Relaxed structures: Fr2VOF5

In Fr2VOF5, one O atom in 4 was replaced by N or S. All runs used one cell of 36 atoms, in which the atoms and the lattice relaxed.

Fr2VOF5 (I4mm), relaxed in r2SCAN:
{"group": "I4mm", "cell": {"a": 6.409, "c": 9.421}, "sites": [["F", "2a", 0, 0, 0.4505], ["F", "8c", 0.2021, 0.2021, 0.2596], ["Fr", "4b", 0, 0.5, 0.0004], ["O", "2a", 0, 0, 0.0694], ["V", "2a", 0, 0, 0.2407]]}

N substituting for O in Fr2VOF5 (I4mm), 1 in 4, spin-polarized, relaxed in r2SCAN (doubtful: the run may have ended in a false, metastable or unconverged electronic or spin state):
{"group": "I4mm", "cell": {"a": 9.079, "c": 18.839}, "sites": [["F", "2a", 0, 0, 0.2747], ["F", "2a", 0, 0, 0.7713], ["F", "4b", 0, 0.5, 0.0248], ["F", "8d", 0, 0.2016, 0.3702], ["F", "8d", 0, 0.2027, 0.8705], ["F", "8d", 0, 0.2982, 0.6205], ["F", "8d", 0, 0.2984, 0.1205], ["Fr", "8c", 0.2494, 0.2494, 0.5002], ["Fr", "8c", 0.2494, 0.2494, 0.2494], ["N", "2a", 0, 0, 0.9685], ["O", "2a", 0, 0, 0.4652], ["O", "4b", 0, 0.5, 0.2154], ["V", "2a", 0, 0, 0.3796], ["V", "2a", 0, 0, 0.8766], ["V", "4b", 0, 0.5, 0.1297]]}

N substituting for O in Fr2VOF5 (I4mm), 1 in 4, spin-polarized, relaxed in PBEsol:
{"group": "I4mm", "cell": {"a": 9.028, "c": 18.552}, "sites": [["F", "2a", 0, 0, 0.2732], ["F", "2a", 0, 0, 0.7762], ["F", "4b", 0, 0.5, 0.0232], ["F", "8d", 0, 0.2029, 0.37], ["F", "8d", 0, 0.2045, 0.8695], ["F", "8d", 0, 0.297, 0.6201], ["F", "8d", 0, 0.297, 0.1198], ["Fr", "8c", 0.2486, 0.2486, 0.4987], ["Fr", "8c", 0.2493, 0.2493, 0.2507], ["N", "2a", 0, 0, 0.9698], ["O", "2a", 0, 0, 0.4668], ["O", "4b", 0, 0.5, 0.2168], ["V", "2a", 0, 0, 0.3794], ["V", "2a", 0, 0, 0.8813], ["V", "4b", 0, 0.5, 0.1293]]}

S substituting for O in Fr2VOF5 (I4mm), 1 in 4, relaxed in r2SCAN:
{"group": "I4mm", "cell": {"a": 9.269, "c": 18.487}, "sites": [["F", "2a", 0, 0, 0.2693], ["F", "2a", 0, 0, 0.7743], ["F", "4b", 0, 0.5, 0.0235], ["F", "8d", 0, 0.1972, 0.8698], ["F", "8d", 0, 0.198, 0.3661], ["F", "8d", 0, 0.3013, 0.621], ["F", "8d", 0, 0.3028, 0.1203], ["Fr", "8c", 0.2385, 0.2385, 0.5002], ["Fr", "8c", 0.2488, 0.2488, 0.7486], ["O", "2a", 0, 0, 0.4624], ["O", "4b", 0, 0.5, 0.2172], ["S", "2a", 0, 0, 0.9938], ["V", "2a", 0, 0, 0.3748], ["V", "2a", 0, 0, 0.8804], ["V", "4b", 0, 0.5, 0.13]]}
